Relaxed structures: Fm-3m Ag(110) on Pnma BaCu2S2(100)

7 cells of Ag(110) on 2 of BaCu2S2(100), with [001] along [010]; the film is strained by +2.1% and −1.9% in the plane and +0.5% along its normal. The learned potential PET-MAD placed the film on the substrate, for up to three pairs of terminations. DFT then relaxed up to 6 Å on each side of the interface, with the rest of the substrate held and the rest of the film rigid, and the same atoms of each slab alone.

The interface (56 Ag, 20 Ba, 40 Cu and 40 S atoms), relaxed in r2SCAN+rVV10:
156
Lattice="4.003 0 0 0 20.6406 0 0 0 48" pbc="T T F"
S 2.999 4.749 7.227
S 2.999 15.069 7.227
Ba 0.996 6.804 7.924
Ba 0.996 17.125 7.924
Ba 3.003 1.929 8.248
Ba 3.003 12.249 8.248
S 0.999 9.922 8.785
S 0.999 20.242 8.785
Cu 2.989 4.747 9.542
Cu 2.989 15.067 9.542
Cu 3.001 9.119 9.689
Cu 3.001 19.439 9.689
S 1.002 3.42 10.224
S 1.002 13.74 10.224
S 3.002 6.902 10.498
S 3.002 17.222 10.498
Cu 1.001 1.106 10.834
Cu 1.001 11.426 10.834
Cu 0.989 5.642 11.104
Cu 0.989 15.963 11.104
S 3.002 0.397 11.765
S 3.002 10.718 11.765
Ba 1 8.5 12.508
Ba 1 18.82 12.508
Ba 3.002 3.335 12.704
Ba 3.002 13.655 12.704
S 1.001 5.578 13.466
S 1.001 15.898 13.466
Cu 3.002 0.453 14.157
Cu 3.002 10.773 14.157
Cu 3.002 6.324 14.399
Cu 3.002 16.644 14.399
S 1.001 1.728 14.733
S 1.001 12.049 14.733
S 3.002 8.592 15.089
S 3.002 18.912 15.089
Cu 1.001 3.996 15.423
Cu 1.001 14.317 15.423
Cu 1.001 9.867 15.665
Cu 1.001 20.188 15.665
S 3.002 4.742 16.356
S 3.002 15.063 16.356
Ba 1.001 6.986 17.118
Ba 1.001 17.306 17.118
Ba 3.002 1.825 17.298
Ba 3.002 12.146 17.298
S 1.001 9.902 18.06
S 1.001 20.223 18.06
Cu 3.002 4.707 18.752
Cu 3.002 15.028 18.752
Cu 3.002 9.156 18.993
Cu 3.002 19.477 18.993
S 1.001 3.432 19.327
S 1.001 13.752 19.327
S 3.002 6.888 19.683
S 3.002 17.209 19.683
Cu 1.001 1.164 20.017
Cu 1.001 11.484 20.017
Cu 1.001 5.613 20.259
Cu 1.001 15.933 20.259
S 3.002 0.418 20.95
S 3.002 10.738 20.95
Ba 1.001 8.495 21.712
Ba 1.001 18.815 21.712
Ba 3.002 3.335 21.892
Ba 3.002 13.655 21.892
S 1.001 5.578 22.655
S 1.001 15.898 22.655
Cu 3.002 0.453 23.346
Cu 3.002 10.773 23.346
Cu 3.002 6.324 23.587
Cu 3.002 16.644 23.587
S 1.001 1.728 23.922
S 1.001 12.049 23.922
S 3.002 8.592 24.277
S 3.002 18.912 24.277
Cu 1 3.935 24.642
Cu 1.004 14.265 24.59
Cu 1.002 20.177 24.813
Cu 1.001 9.895 24.875
S 3.006 15.022 25.42
S 3.001 4.712 25.497
Ba 1 6.983 26.198
Ba 1.008 17.192 26.207
Ba 3.006 12.193 26.498
Ba 3.009 1.839 26.618
S 1.016 20.177 27.232
S 0.999 9.963 27.366
Cu 3.002 4.708 27.901
Cu 2.998 9.235 28.189
Cu 3.023 19.569 28.279
S 1.006 13.676 28.531
Cu 3.005 14.803 28.454
S 0.995 3.592 28.561
S 3.002 6.966 28.556
S 3.019 17.128 28.587
Cu 1.039 11.429 29.312
Cu 1.026 5.789 29.377
Cu 1.024 17.779 29.601
Cu 1.031 20.399 29.567
Ag 3.039 1.261 30.617
Ag 3.048 13.071 30.605
Ag 3.05 4.201 30.663
Ag 3.046 10.183 30.673
Ag 3.047 16.032 30.915
Ag 3.037 19.079 30.886
Ag 3.054 7.275 30.953
Ag 1.046 2.771 32.086
Ag 1.048 11.638 32.061
Ag 1.051 5.695 32.158
Ag 1.049 8.745 32.195
Ag 1.047 14.544 32.172
Ag 1.04 20.528 32.192
Ag 1.043 17.561 32.277
Ag 3.047 1.351 33.591
Ag 3.05 4.257 33.58
Ag 3.051 10.176 33.601
Ag 3.05 13.1 33.565
Ag 3.052 7.212 33.676
Ag 3.049 16.031 33.679
Ag 3.047 19.023 33.709
Ag 1.048 2.802 35.047
Ag 1.049 11.643 35.015
Ag 1.049 5.72 35.072
Ag 1.05 8.706 35.079
Ag 1.048 14.556 35.081
Ag 1.048 17.518 35.111
Ag 1.047 20.52 35.064
Ag 3.05 1.317 36.532
Ag 3.05 4.266 36.532
Ag 3.05 7.214 36.532
Ag 3.05 10.163 36.532
Ag 3.05 13.112 36.532
Ag 3.05 16.06 36.532
Ag 3.05 19.009 36.532
Ag 1.047 2.794 37.962
Ag 1.047 5.742 37.962
Ag 1.047 8.691 37.962
Ag 1.047 11.64 37.962
Ag 1.047 14.588 37.962
Ag 1.047 17.537 37.962
Ag 1.047 20.486 37.962
Ag 3.047 1.316 39.462
Ag 3.047 4.265 39.462
Ag 3.047 7.214 39.462
Ag 3.047 10.162 39.462
Ag 3.047 13.111 39.462
Ag 3.047 16.06 39.462
Ag 3.047 19.008 39.462
Ag 1.044 2.79 40.797
Ag 1.044 5.739 40.797
Ag 1.044 8.688 40.797
Ag 1.044 11.636 40.797
Ag 1.044 14.585 40.797
Ag 1.044 17.533 40.797
Ag 1.044 20.482 40.797

The strained slab of Fm-3m Ag(110) alone (56 Ag atoms), relaxed in r2SCAN+rVV10:
56
Lattice="4.003 0 0 0 20.6406 0 0 0 23.04" pbc="T T F"
Ag 3.051 1.317 6.526
Ag 3.05 4.267 6.526
Ag 3.05 7.217 6.528
Ag 3.051 10.165 6.526
Ag 3.05 13.113 6.526
Ag 3.05 16.065 6.527
Ag 3.05 19.011 6.527
Ag 1.05 2.792 7.861
Ag 1.05 5.741 7.86
Ag 1.05 8.692 7.862
Ag 1.05 11.639 7.862
Ag 1.05 14.587 7.86
Ag 1.05 17.537 7.862
Ag 1.051 20.486 7.863
Ag 3.053 1.321 9.365
Ag 3.053 4.269 9.365
Ag 3.053 7.215 9.365
Ag 3.053 10.165 9.365
Ag 3.053 13.114 9.365
Ag 3.053 16.061 9.365
Ag 3.053 19.01 9.366
Ag 1.052 2.793 10.793
Ag 1.052 5.74 10.792
Ag 1.052 8.689 10.793
Ag 1.052 11.638 10.793
Ag 1.052 14.585 10.793
Ag 1.052 17.534 10.792
Ag 1.052 20.485 10.793
Ag 3.054 1.316 12.249
Ag 3.054 4.264 12.249
Ag 3.054 7.213 12.249
Ag 3.054 10.162 12.249
Ag 3.054 13.11 12.249
Ag 3.054 16.059 12.249
Ag 3.054 19.008 12.249
Ag 1.052 2.792 13.68
Ag 1.052 5.741 13.68
Ag 1.052 8.69 13.68
Ag 1.052 11.638 13.68
Ag 1.052 14.587 13.68
Ag 1.052 17.536 13.68
Ag 1.052 20.484 13.68
Ag 3.052 1.315 15.18
Ag 3.052 4.264 15.18
Ag 3.052 7.212 15.18
Ag 3.052 10.161 15.18
Ag 3.052 13.11 15.18
Ag 3.052 16.058 15.18
Ag 3.052 19.007 15.18
Ag 1.049 2.789 16.514
Ag 1.049 5.737 16.514
Ag 1.049 8.686 16.514
Ag 1.049 11.635 16.514
Ag 1.049 14.583 16.514
Ag 1.049 17.532 16.514
Ag 1.049 20.481 16.514

The interface (56 Ag, 20 Ba, 40 Cu and 40 S atoms), relaxed in r2SCAN+rVV10:
156
Lattice="4.003 0 0 0 20.6406 0 0 0 48" pbc="T T F"
Ba 2.999 3.756 7.063
Ba 2.999 14.076 7.063
S 1 5.883 7.534
S 1 16.203 7.534
Cu 3 6.907 7.914
Cu 3 17.227 7.914
Cu 3.002 0.653 8.471
S 0.999 1.858 8.541
Cu 3.002 10.974 8.471
S 0.999 12.179 8.541
S 3.005 8.803 9.103
S 3.005 19.124 9.103
Cu 0.998 4.135 9.446
Cu 0.998 14.455 9.446
Cu 1.003 9.844 9.687
Cu 1.003 20.164 9.687
S 3.001 4.71 10.401
S 3.001 15.03 10.401
Ba 0.999 7.029 10.983
Ba 0.999 17.35 10.983
Ba 3.001 1.825 11.381
Ba 3.001 12.146 11.381
S 1.001 9.932 12.075
S 1.001 20.252 12.075
Cu 3.002 4.707 12.73
Cu 3.002 15.028 12.73
Cu 3.002 9.156 12.972
Cu 3.002 19.477 12.972
S 1.001 3.432 13.306
S 1.001 13.752 13.306
S 3.002 6.888 13.662
S 3.002 17.209 13.662
Cu 1.001 1.164 13.996
Cu 1.001 11.484 13.996
Cu 1.001 5.613 14.237
Cu 1.001 15.933 14.237
S 3.002 0.418 14.929
S 3.002 10.738 14.929
Ba 1.001 8.495 15.691
Ba 1.001 18.815 15.691
Ba 3.002 3.335 15.871
Ba 3.002 13.655 15.871
S 1.001 5.578 16.634
S 1.001 15.898 16.634
Cu 3.002 0.453 17.325
Cu 3.002 10.773 17.325
Cu 3.002 6.324 17.566
Cu 3.002 16.644 17.566
S 1.001 1.728 17.9
S 1.001 12.049 17.9
S 3.002 8.592 18.256
S 3.002 18.912 18.256
Cu 1.001 3.996 18.59
Cu 1.001 14.317 18.59
Cu 1.001 9.867 18.832
Cu 1.001 20.188 18.832
S 3.002 4.742 19.523
S 3.002 15.063 19.523
Ba 1.001 6.986 20.285
Ba 1.001 17.306 20.285
Ba 3.002 1.825 20.465
Ba 3.002 12.146 20.465
S 1.001 9.902 21.228
S 1.001 20.223 21.228
Cu 3.002 4.707 21.919
Cu 3.002 15.028 21.919
Cu 3.002 9.156 22.16
Cu 3.002 19.477 22.16
S 1.001 3.432 22.494
S 1.001 13.752 22.494
S 3.002 6.888 22.85
S 3.002 17.209 22.85
Cu 1.001 1.164 23.185
Cu 1.001 11.484 23.185
Cu 1.001 5.613 23.426
Cu 1.001 15.933 23.426
S 3.002 0.425 23.951
S 3.002 10.709 23.963
Ba 1.001 18.957 24.858
Ba 1.001 8.647 25.002
Ba 3.003 13.247 25.513
Ba 3.003 2.878 25.638
S 1.001 5.291 25.711
S 1.001 15.584 25.714
Cu 3.003 16.482 25.99
Cu 3.002 6.203 26.081
S 3.002 18.45 27.104
S 3.001 8.128 27.361
S 1.002 11.443 27.409
S 1.002 0.892 27.565
Cu 3.003 10.366 27.869
Cu 3.004 20.496 28.132
Ba 1.001 16.886 28.641
S 3 3.826 28.667
Ba 1 6.258 28.697
Cu 1 13.405 28.668
S 3.002 14.46 28.832
Cu 0.998 2.707 28.984
Cu 1.002 11.032 29.606
Cu 1.002 20.549 29.635
Ag 3.004 1.234 30.718
Ag 3.003 12.671 30.739
Ag 3.003 9.795 30.772
Ag 3.003 18.979 30.771
Ag 3.003 4.113 31.078
Ag 3.003 15.742 31.088
Ag 3.003 7.017 31.197
Ag 1.002 11.351 32.232
Ag 1.001 17.37 32.238
Ag 1.002 20.311 32.244
Ag 1.002 2.538 32.284
Ag 1.002 8.512 32.339
Ag 1.001 14.243 32.328
Ag 1.002 5.517 32.45
Ag 3.003 1.083 33.737
Ag 3.003 12.848 33.735
Ag 3.003 18.78 33.73
Ag 3.003 4.009 33.837
Ag 3.003 9.946 33.774
Ag 3.003 15.838 33.809
Ag 3.003 6.995 33.915
Ag 1.002 2.53 35.234
Ag 1.001 8.486 35.237
Ag 1.002 11.414 35.2
Ag 1.001 14.342 35.223
Ag 1.002 17.311 35.213
Ag 1.001 20.243 35.177
Ag 1.001 5.488 35.285
Ag 3.003 1.081 36.691
Ag 3.003 4.03 36.691
Ag 3.003 6.979 36.691
Ag 3.003 9.927 36.691
Ag 3.003 12.876 36.691
Ag 3.003 15.825 36.691
Ag 3.003 18.773 36.691
Ag 1 2.558 38.122
Ag 1 5.507 38.122
Ag 1 8.455 38.122
Ag 1 11.404 38.122
Ag 1 14.353 38.122
Ag 1 17.301 38.122
Ag 1 20.25 38.122
Ag 3.001 1.081 39.622
Ag 3.001 4.029 39.622
Ag 3.001 6.978 39.622
Ag 3.001 9.927 39.622
Ag 3.001 12.875 39.622
Ag 3.001 15.824 39.622
Ag 3.001 18.773 39.622
Ag 0.997 2.554 40.957
Ag 0.997 5.503 40.957
Ag 0.997 8.452 40.957
Ag 0.997 11.401 40.957
Ag 0.997 14.349 40.957
Ag 0.997 17.298 40.957
Ag 0.997 20.247 40.957

The interface (56 Ag, 20 Ba, 40 Cu and 40 S atoms), relaxed in r2SCAN+rVV10:
156
Lattice="4.003 0 0 0 20.6406 0 0 0 48" pbc="T T F"
Cu 3 0.571 7.086
Cu 3 10.891 7.086
S 1 1.627 7.316
S 1 11.947 7.316
Cu 2.996 6.444 7.492
Cu 2.996 16.764 7.492
S 3.004 8.588 7.687
S 3.004 18.908 7.687
Cu 1.001 3.749 8.101
Cu 1.001 14.069 8.101
Cu 1.001 9.752 8.26
Cu 1.001 20.072 8.26
S 3.003 4.676 8.753
S 3.003 14.996 8.753
Ba 0.996 6.991 9.823
Ba 0.996 17.311 9.823
Ba 3.001 1.757 9.939
Ba 3.001 12.077 9.939
S 1 9.885 10.72
S 1 20.205 10.72
Cu 3.001 4.66 11.379
Cu 3.001 14.981 11.379
Cu 3.001 9.134 11.615
Cu 3.001 19.454 11.615
S 1.001 3.432 11.937
S 1.001 13.752 11.937
S 3.002 6.888 12.293
S 3.002 17.209 12.293
Cu 1.001 1.164 12.627
Cu 1.001 11.484 12.627
Cu 1.001 5.613 12.868
Cu 1.001 15.933 12.868
S 3.002 0.418 13.559
S 3.002 10.738 13.559
Ba 1.001 8.495 14.322
Ba 1.001 18.815 14.322
Ba 3.002 3.335 14.502
Ba 3.002 13.655 14.502
S 1.001 5.578 15.264
S 1.001 15.898 15.264
Cu 3.002 0.453 15.956
Cu 3.002 10.773 15.956
Cu 3.002 6.324 16.197
Cu 3.002 16.644 16.197
S 1.001 1.728 16.531
S 1.001 12.049 16.531
S 3.002 8.592 16.887
S 3.002 18.912 16.887
Cu 1.001 3.996 17.221
Cu 1.001 14.317 17.221
Cu 1.001 9.867 17.462
Cu 1.001 20.188 17.462
S 3.002 4.742 18.154
S 3.002 15.063 18.154
Ba 1.001 6.986 18.916
Ba 1.001 17.306 18.916
Ba 3.002 1.825 19.096
Ba 3.002 12.146 19.096
S 1.001 9.902 19.858
S 1.001 20.223 19.858
Cu 3.002 4.707 20.55
Cu 3.002 15.028 20.55
Cu 3.002 9.156 20.791
Cu 3.002 19.477 20.791
S 1.001 3.432 21.125
S 1.001 13.752 21.125
S 3.002 6.888 21.481
S 3.002 17.209 21.481
Cu 1.001 1.164 21.816
Cu 1.001 11.484 21.816
Cu 1.001 5.613 22.057
Cu 1.001 15.933 22.057
S 3.002 0.418 22.748
S 3.002 10.738 22.748
Ba 0.979 8.488 23.518
Ba 1.012 18.804 23.519
Ba 3.02 3.349 23.684
Ba 2.991 13.668 23.686
S 1.013 5.594 24.423
S 1.01 15.905 24.43
Cu 3.029 0.425 25.119
Cu 2.909 10.748 25.119
Cu 3.019 6.304 25.435
Cu 3.017 16.612 25.45
S 1.041 1.733 25.675
S 0.916 12.038 25.691
S 2.929 8.586 26.09
S 3.045 18.896 26.092
Cu 1.068 4.029 26.398
Cu 0.982 14.356 26.406
Cu 0.85 9.845 26.706
Cu 1.037 20.166 26.655
S 3.075 4.782 27.309
S 3.004 15.089 27.337
Ba 3.07 1.826 28.142
Ba 2.785 12.132 28.148
Ba 1.101 6.975 28.179
Ba 1.062 17.319 28.21
S 1.131 20.318 28.987
S 0.777 9.952 29.065
Ag 3.384 8.451 30.846
Ag 3.273 20.108 30.767
Ag 3.36 5.497 30.897
Ag 3.418 14.335 30.905
Ag 3.514 11.345 31.092
Ag 3.329 17.209 31.06
Ag 3.376 2.619 31.156
Ag 1.392 6.97 32.228
Ag 1.355 1.021 32.287
Ag 1.458 12.875 32.3
Ag 1.368 15.77 32.329
Ag 1.332 18.739 32.315
Ag 1.368 4.06 32.353
Ag 1.451 9.876 32.424
Ag 3.353 20.22 33.729
Ag 3.384 5.493 33.8
Ag 3.409 8.402 33.778
Ag 3.402 14.316 33.809
Ag 3.368 2.504 33.885
Ag 3.41 11.377 33.859
Ag 3.366 17.28 33.854
Ag 1.367 1.023 35.246
Ag 1.377 4.008 35.238
Ag 1.386 6.952 35.221
Ag 1.382 15.794 35.229
Ag 1.367 18.763 35.242
Ag 1.389 9.882 35.276
Ag 1.391 12.848 35.251
Ag 3.379 2.523 36.719
Ag 3.379 5.472 36.719
Ag 3.379 8.421 36.719
Ag 3.379 11.369 36.719
Ag 3.379 14.318 36.719
Ag 3.379 17.267 36.719
Ag 3.379 20.215 36.719
Ag 1.377 1.051 38.15
Ag 1.377 4 38.15
Ag 1.377 6.949 38.15
Ag 1.377 9.897 38.15
Ag 1.377 12.846 38.15
Ag 1.377 15.795 38.15
Ag 1.377 18.743 38.15
Ag 3.377 2.523 39.651
Ag 3.377 5.471 39.651
Ag 3.377 8.42 39.651
Ag 3.377 11.369 39.651
Ag 3.377 14.317 39.651
Ag 3.377 17.266 39.651
Ag 3.377 20.215 39.651
Ag 1.374 1.048 40.985
Ag 1.374 3.997 40.985
Ag 1.374 6.945 40.985
Ag 1.374 9.894 40.985
Ag 1.374 12.842 40.985
Ag 1.374 15.791 40.985
Ag 1.374 18.74 40.985

The slab of Pnma BaCu2S2(100) alone (20 Ba, 40 Cu and 40 S atoms), relaxed in r2SCAN+rVV10:
100
Lattice="4.003 0 0 0 20.6406 0 0 0 35.84" pbc="T T F"
Cu 3 0.571 6.977
Cu 3 10.891 6.977
S 1 1.627 7.208
S 1 11.947 7.208
Cu 2.996 6.444 7.384
Cu 2.996 16.764 7.384
S 3.004 8.588 7.579
S 3.004 18.908 7.579
Cu 1.001 3.749 7.993
Cu 1.001 14.069 7.993
Cu 1.001 9.752 8.152
Cu 1.001 20.072 8.152
S 3.003 4.676 8.644
S 3.003 14.996 8.644
Ba 0.996 6.991 9.714
Ba 0.996 17.311 9.714
Ba 3.001 1.757 9.831
Ba 3.001 12.077 9.831
S 1 9.885 10.611
S 1 20.205 10.611
Cu 3.001 4.66 11.271
Cu 3.001 14.981 11.271
Cu 3.001 9.134 11.507
Cu 3.001 19.454 11.507
S 1.001 3.432 11.828
S 1.001 13.752 11.828
S 3.002 6.888 12.184
S 3.002 17.209 12.184
Cu 1.001 1.164 12.519
Cu 1.001 11.484 12.519
Cu 1.001 5.613 12.76
Cu 1.001 15.933 12.76
S 3.002 0.418 13.451
S 3.002 10.738 13.451
Ba 1.001 8.495 14.213
Ba 1.001 18.815 14.213
Ba 3.002 3.335 14.394
Ba 3.002 13.655 14.394
S 1.001 5.578 15.156
S 1.001 15.898 15.156
Cu 3.002 0.453 15.847
Cu 3.002 10.773 15.847
Cu 3.002 6.324 16.088
Cu 3.002 16.644 16.088
S 1.001 1.728 16.423
S 1.001 12.049 16.423
S 3.002 8.592 16.779
S 3.002 18.912 16.779
Cu 1.001 3.996 17.113
Cu 1.001 14.317 17.113
Cu 1.001 9.867 17.354
Cu 1.001 20.188 17.354
S 3.002 4.742 18.045
S 3.002 15.063 18.045
Ba 1.001 6.986 18.808
Ba 1.001 17.306 18.808
Ba 3.002 1.825 18.988
Ba 3.002 12.146 18.988
S 1.001 9.902 19.75
S 1.001 20.223 19.75
Cu 3.002 4.707 20.441
Cu 3.002 15.028 20.441
Cu 3.002 9.156 20.683
Cu 3.002 19.477 20.683
S 1.001 3.432 21.017
S 1.001 13.752 21.017
S 3.002 6.888 21.373
S 3.002 17.209 21.373
Cu 1.001 1.164 21.707
Cu 1.001 11.484 21.707
Cu 1.001 5.613 21.948
Cu 1.001 15.933 21.948
S 3.002 0.418 22.64
S 3.002 10.738 22.64
Ba 1.001 8.483 23.381
Ba 1.002 18.803 23.382
Ba 3.003 3.337 23.589
Ba 3.002 13.658 23.588
S 1.002 5.566 24.353
S 1.001 15.886 24.353
Cu 3.007 0.445 25.021
Cu 2.998 10.765 25.021
Cu 3.003 6.253 25.297
Cu 3.002 16.571 25.3
S 1.002 1.74 25.599
S 1 12.062 25.598
S 3.002 8.565 25.892
S 3.003 18.884 25.893
Cu 1.003 3.951 26.445
Cu 1.001 14.275 26.44
Cu 0.995 9.922 26.547
Cu 1.009 20.241 26.548
S 3.005 4.748 27.342
S 3.002 15.069 27.343
Ba 1.003 7.091 27.858
Ba 1.001 17.412 27.86
Ba 3.007 1.647 28.172
Ba 2.999 11.968 28.171
S 0.998 9.908 28.862
S 1.005 20.228 28.863
